Relaxed structures: P21/m TaSe3(10-1) on Pnma LaAsTe(100)

3 cells of TaSe3(10-1) on 3 of LaAsTe(100), with [010] along [001]; the film is strained by +2.8% and −1.8% in the plane and −0.3% along its normal. The learned potential PET-MAD placed the film on the substrate, for up to three pairs of terminations. DFT then relaxed up to 6 Å on each side of the interface, with the rest of the substrate held and the rest of the film rigid, and the same atoms of each slab alone.

The interface (36 As, 36 La, 72 Se, 24 Ta and 36 Te atoms), relaxed in r2SCAN+rVV10:
204
Lattice="0 10.3601 0 -12.5501 0 0 0 0 53.76" pbc="T T F"
La -11.511 6.822 6.742
La -7.327 6.822 6.742
La -3.144 6.822 6.742
Te -9.421 8.959 7.541
Te -5.237 8.959 7.541
Te -1.054 8.959 7.541
As -9.422 4.862 7.841
As -5.239 4.862 7.841
As -1.055 4.862 7.841
Te -11.498 1.614 9.246
Te -7.314 1.614 9.246
Te -3.131 1.614 9.246
As -11.509 5.607 9.268
As -7.326 5.607 9.268
As -3.143 5.607 9.268
La -11.516 8.918 10.24
La -7.332 8.918 10.24
La -3.149 8.918 10.24
La -9.408 3.507 10.653
La -5.225 3.507 10.653
La -1.042 3.507 10.653
Te -9.417 6.813 11.636
Te -5.234 6.813 11.636
Te -1.05 6.813 11.636
As -9.428 0.432 11.741
As -5.245 0.432 11.741
As -1.062 0.432 11.741
Te -11.504 3.619 13.14
Te -7.321 3.619 13.14
Te -3.138 3.619 13.14
As -11.504 9.961 13.109
As -7.321 9.961 13.109
As -3.138 9.961 13.109
La -11.504 6.795 14.175
La -7.321 6.795 14.175
La -3.138 6.795 14.175
La -9.413 1.615 14.596
La -5.229 1.615 14.596
La -1.046 1.615 14.596
Te -9.413 8.799 15.631
Te -5.229 8.799 15.631
Te -1.046 8.799 15.631
As -9.413 4.78 15.662
As -5.229 4.78 15.662
As -1.046 4.78 15.662
Te -11.504 1.561 17.089
Te -7.321 1.561 17.089
Te -3.138 1.561 17.089
As -11.504 5.58 17.058
As -7.321 5.58 17.058
As -3.138 5.58 17.058
La -11.504 8.745 18.124
La -7.321 8.745 18.124
La -3.138 8.745 18.124
La -9.413 3.565 18.545
La -5.229 3.565 18.545
La -1.046 3.565 18.545
As -9.413 0.4 19.611
As -5.229 0.4 19.611
As -1.046 0.4 19.611
Te -9.413 6.741 19.58
Te -5.229 6.741 19.58
Te -1.046 6.741 19.58
Te -11.504 3.619 21.038
Te -7.321 3.619 21.038
Te -3.138 3.619 21.038
As -11.504 9.961 21.007
As -7.321 9.961 21.007
As -3.138 9.961 21.007
La -11.504 6.795 22.073
La -7.321 6.795 22.073
La -3.138 6.795 22.073
La -9.413 1.615 22.494
La -5.229 1.615 22.494
La -1.046 1.615 22.494
Te -9.413 8.799 23.529
Te -5.229 8.799 23.529
Te -1.046 8.799 23.529
As -9.413 4.78 23.56
As -5.229 4.78 23.56
As -1.046 4.78 23.56
Te -11.491 1.554 25.005
Te -7.338 1.564 24.972
Te -3.134 1.558 24.999
As -11.47 5.586 24.98
As -7.334 5.612 25.013
As -3.148 5.576 24.969
La -11.495 8.689 26.027
La -7.326 8.741 26.037
La -3.143 8.67 25.986
La -5.275 3.589 26.415
La -1.019 3.618 26.41
La -9.395 3.583 26.478
Te -9.382 6.691 27.31
Te -5.264 6.701 27.304
As -1.03 0.402 27.364
Te -1.046 6.721 27.352
As -5.272 0.437 27.491
As -9.396 0.421 27.573
As -3.168 9.972 28.736
Te -3.181 3.72 28.751
As -7.307 9.94 28.935
As -11.486 9.95 28.859
Te -11.459 3.691 28.969
Te -7.313 3.648 29.102
La -1.121 1.71 30.055
La -5.137 1.691 30.215
La -9.436 1.67 30.297
Se -2.92 6.802 31.899
Se -3.04 3.312 32.041
Se -3.033 10.284 31.994
Se -0.485 6.812 32.309
Se -0.272 3.372 32.521
Se -0.275 10.257 32.465
Se -10.285 3.383 33.033
Se -10.284 10.27 33.014
Se -10.263 6.824 33.064
Ta -1.983 5.076 33.645
Ta -1.984 8.549 33.638
Ta -1.963 1.617 33.703
Se -7.648 3.361 33.945
Se -7.636 10.279 33.953
Se -4.736 1.623 34.078
Se -4.742 5.082 34.055
Se -7.488 6.819 34.118
Se -4.74 8.536 34.052
Ta -9.381 5.148 34.845
Ta -9.38 8.498 34.84
Ta -9.421 1.641 34.876
Se -12.258 5.108 35.23
Se -12.258 8.543 35.224
Se -12.241 1.64 35.252
Se -2.421 3.364 35.599
Se -2.425 6.811 35.562
Se -2.423 10.245 35.599
Ta -5.329 3.364 35.966
Ta -5.341 6.808 35.962
Ta -5.333 10.248 35.968
Se -7.205 1.634 36.663
Se -9.98 3.388 36.739
Se -7.206 5.066 36.684
Se -7.207 8.559 36.686
Se -9.98 10.261 36.737
Se -9.965 6.828 36.776
Ta -0.17 3.374 37.159
Ta -0.17 6.827 37.159
Ta -0.17 10.281 37.159
Se -4.414 1.615 37.705
Se -4.414 5.068 37.705
Se -4.414 8.522 37.705
Se -1.705 1.618 38.451
Se -1.705 5.071 38.451
Se -1.705 8.524 38.451
Se -11.808 1.685 38.889
Se -11.808 5.138 38.889
Se -11.808 8.591 38.889
Se -8.56 3.306 40.073
Se -8.56 6.76 40.073
Se -8.56 10.213 40.073
Se -6.122 3.371 40.512
Se -6.122 6.825 40.512
Se -6.122 10.278 40.512
Se -3.399 3.367 41.261
Se -3.399 6.82 41.261
Se -3.399 10.274 41.261
Ta -7.653 1.617 41.808
Ta -7.653 5.071 41.808
Ta -7.653 8.524 41.808
Se -10.396 1.617 42.192
Se -10.396 5.07 42.192
Se -10.396 8.524 42.192
Se -0.644 3.353 42.251
Se -0.644 6.807 42.251
Se -0.644 10.26 42.251
Ta -2.499 1.633 43
Ta -2.499 5.086 43
Ta -2.499 8.54 43
Se -5.399 1.631 43.371
Se -5.399 5.084 43.371
Se -5.399 8.537 43.371
Se -8.123 3.346 43.728
Se -8.123 6.799 43.728
Se -8.123 10.253 43.728
Ta -11.037 3.348 44.095
Ta -11.037 6.802 44.095
Ta -11.037 10.255 44.095
Se -0.342 1.624 44.827
Se -0.342 5.078 44.827
Se -0.342 8.531 44.827
Se -3.123 3.359 44.918
Se -3.123 6.812 44.918
Se -3.123 10.266 44.918
Ta -5.88 3.357 45.288
Ta -5.88 6.811 45.288
Ta -5.88 10.264 45.288
Se -10.152 1.618 45.837
Se -10.152 5.071 45.837
Se -10.152 8.525 45.837
Se -7.422 1.627 46.593
Se -7.422 5.081 46.593
Se -7.422 8.534 46.593
Se -4.969 1.631 47.032
Se -4.969 5.084 47.032
Se -4.969 8.537 47.032

The strained slab of P21/m TaSe3(10-1) alone (72 Se and 24 Ta atoms), relaxed in r2SCAN+rVV10:
96
Lattice="0 10.3601 0 -12.5501 0 0 0 0 28.8" pbc="T T F"
Se -2.876 3.394 6.866
Se -2.876 6.847 6.866
Se -2.876 10.301 6.866
Se -0.367 3.398 7.312
Se -0.367 6.851 7.312
Se -0.367 10.305 7.312
Se -10.243 3.405 8.043
Se -10.243 6.859 8.043
Se -10.243 10.312 8.043
Ta -1.937 1.669 8.57
Ta -1.937 5.122 8.57
Ta -1.937 8.576 8.57
Se -4.698 1.666 8.953
Se -4.698 5.119 8.953
Se -4.698 8.572 8.953
Se -7.509 3.4 9.064
Se -7.509 6.854 9.064
Se -7.509 10.307 9.064
Ta -9.356 1.677 9.805
Ta -9.356 5.13 9.805
Ta -9.356 8.584 9.805
Se -12.238 1.679 10.156
Se -12.238 5.133 10.157
Se -12.238 8.586 10.156
Se -2.408 3.394 10.503
Se -2.408 6.848 10.503
Se -2.408 10.301 10.503
Ta -5.303 3.389 10.872
Ta -5.303 6.842 10.872
Ta -5.303 10.296 10.872
Se -7.15 1.668 11.64
Se -7.15 5.122 11.64
Se -7.15 8.575 11.64
Se -9.97 3.407 11.712
Se -9.97 6.86 11.712
Se -9.97 10.313 11.712
Ta -0.157 3.41 12.079
Ta -0.157 6.863 12.079
Ta -0.157 10.316 12.079
Se -4.401 1.651 12.625
Se -4.401 5.104 12.625
Se -4.401 8.557 12.625
Se -1.692 1.653 13.371
Se -1.692 5.107 13.371
Se -1.692 8.56 13.371
Se -11.794 1.72 13.809
Se -11.794 5.174 13.809
Se -11.794 8.627 13.809
Se -8.547 3.342 14.994
Se -8.547 6.795 14.994
Se -8.547 10.249 14.994
Se -6.109 3.407 15.432
Se -6.109 6.86 15.432
Se -6.109 10.314 15.432
Se -3.385 3.402 16.181
Se -3.385 6.856 16.181
Se -3.385 10.309 16.181
Ta -7.64 1.653 16.729
Ta -7.64 5.106 16.729
Ta -7.64 8.56 16.729
Se -10.383 1.653 17.113
Se -10.383 5.106 17.113
Se -10.383 8.559 17.113
Se -0.631 3.389 17.171
Se -0.631 6.842 17.171
Se -0.631 10.296 17.171
Ta -2.486 1.669 17.92
Ta -2.486 5.122 17.92
Ta -2.486 8.575 17.92
Se -5.385 1.666 18.291
Se -5.385 5.12 18.291
Se -5.385 8.573 18.291
Se -8.11 3.381 18.649
Se -8.11 6.835 18.649
Se -8.11 10.288 18.649
Ta -11.024 3.384 19.016
Ta -11.024 6.837 19.016
Ta -11.024 10.29 19.016
Se -0.329 1.66 19.747
Se -0.329 5.113 19.747
Se -0.329 8.567 19.747
Se -3.11 3.395 19.839
Se -3.11 6.848 19.839
Se -3.11 10.301 19.839
Ta -5.866 3.393 20.208
Ta -5.866 6.846 20.208
Ta -5.866 10.3 20.208
Se -10.138 1.653 20.757
Se -10.138 5.107 20.757
Se -10.138 8.56 20.757
Se -7.408 1.663 21.514
Se -7.408 5.117 21.514
Se -7.408 8.57 21.514
Se -4.956 1.666 21.953
Se -4.956 5.12 21.953
Se -4.956 8.573 21.953
